Relaxed point defects in NbAsO5 (P4/n)

Each is one defect in a periodic cell, named by the atoms that it adds and removes. Nearby atoms may have rearranged, and its site needn't be the most stable one. Unless it was free, the lattice is the bulk crystal's, which may come from another functional.

One O vacancy (As12Nb12O59), relaxed in r2SCANh:
83
Lattice="-6.5547 6.5547 -4.0825 0 13.1094 -8.165 -6.5547 0 -12.2476" pbc="T T T"
As -11.46 17.949 -22.436
O -11.463 14.774 -21.313
Nb -11.462 14.789 -19.555
O -11.786 12.826 -19.322
O -9.51 14.453 -19.309
O -11.157 16.721 -19.301
As -11.471 11.495 -18.377
As -8.2 14.796 -18.336
O -8.521 9.552 -17.43
O -6.252 11.124 -17.428
O -10.153 11.79 -17.39
O -7.843 13.429 -17.442
O -8.545 16.113 -17.39
Nb -8.202 11.489 -17.177
O -11.479 8.299 -17.128
Nb -8.123 18.062 -17.148
Nb -11.513 8.044 -15.399
O -8.201 11.477 -15.427
O -8.157 18.062 -15.385
O -11.812 6.181 -15.261
O -9.517 14.427 -15.256
O -9.574 8.068 -15.178
O -6.866 8.544 -15.243
O -5.224 12.837 -15.245
O -6.848 15.103 -15.227
As -8.174 8.258 -14.256
As -4.913 11.507 -14.255
As -8.202 14.775 -14.3
O -10.143 5.276 -13.364
O -7.899 6.873 -13.373
O -8.53 2.993 -13.341
O -6.236 4.608 -13.321
O -8.469 9.555 -13.271
O -6.273 11.203 -13.349
O -3.56 11.831 -13.346
O -7.87 13.456 -13.339
O -6.254 17.702 -13.328
O -4.934 8.166 -13.182
O -4.915 14.733 -13.169
Nb -8.184 4.928 -13.095
Nb -8.258 11.53 -13.065
Nb -4.93 8.122 -11.416
Nb -4.917 14.701 -11.412
O -8.193 4.939 -11.345
O -8.234 11.539 -11.3
O -9.537 7.891 -11.157
O -4.579 10.109 -11.156
O -4.559 16.658 -11.164
O -6.832 2.048 -11.089
O -5.22 6.269 -11.094
O -6.861 8.545 -11.141
O -5.249 12.79 -11.145
O -2.974 14.408 -11.131
O -6.85 15.078 -11.136
As -4.895 4.704 -10.388
As -8.2 8.221 -10.207
As -4.913 11.433 -10.218
O -6.258 4.665 -9.288
O -3.583 5.185 -9.328
O -1.978 9.551 -9.265
O -6.257 11.144 -9.267
O -3.584 11.81 -9.275
O -7.888 6.906 -9.239
O -1.295 13.44 -9.228
O -4.918 1.703 -9.108
O -4.907 8.221 -9.068
Nb -1.648 11.487 -9.009
Nb -4.916 1.656 -7.322
Nb -4.916 8.214 -7.328
O -1.652 11.487 -7.247
O -4.586 10.156 -7.066
O -4.587 3.591 -7.047
O -5.247 6.286 -7.022
O -2.983 7.879 -7.038
O -6.855 8.549 -7.044
As -4.918 4.93 -6.105
As -1.635 8.206 -6.11
O -1.994 3.002 -5.185
O -3.591 5.271 -5.152
O -1.323 6.887 -5.138
Nb -1.637 4.932 -4.926
O -1.632 4.927 -3.164
As -1.639 1.648 -2.028
